Relaxed surfaces of AuSb (P63/mmc)

Miller indices refer to the conventional cell with roughly a = 4.2 Å, c = 6.0 Å. A slab's termination, or an adsorbate's site, needn't be the most stable one. Unless it was free, the lattice is the bulk crystal's, which may come from another functional.

A (0001) slab (6 Au and 6 Sb atoms), relaxed in r2SCAN+rVV10 with the first 4 atoms held:
12
Lattice="4.4004 0 0 -2.2002 3.8109 0 0 0 29.5992" pbc="T T F"
Sb 2.2 1.27 12.711
Au 0 0 14.103
Sb 0 2.541 15.496
Au 0 0 16.889
Sb 2.199 1.268 7.329
Au 2.199 3.809 8.43
Sb -0.001 2.539 9.774
Au 2.2 3.81 11.317
Sb 2.201 1.271 18.278
Au 0.002 0.003 19.693
Au 0.002 2.544 20.945
Sb 2.202 1.273 21.858
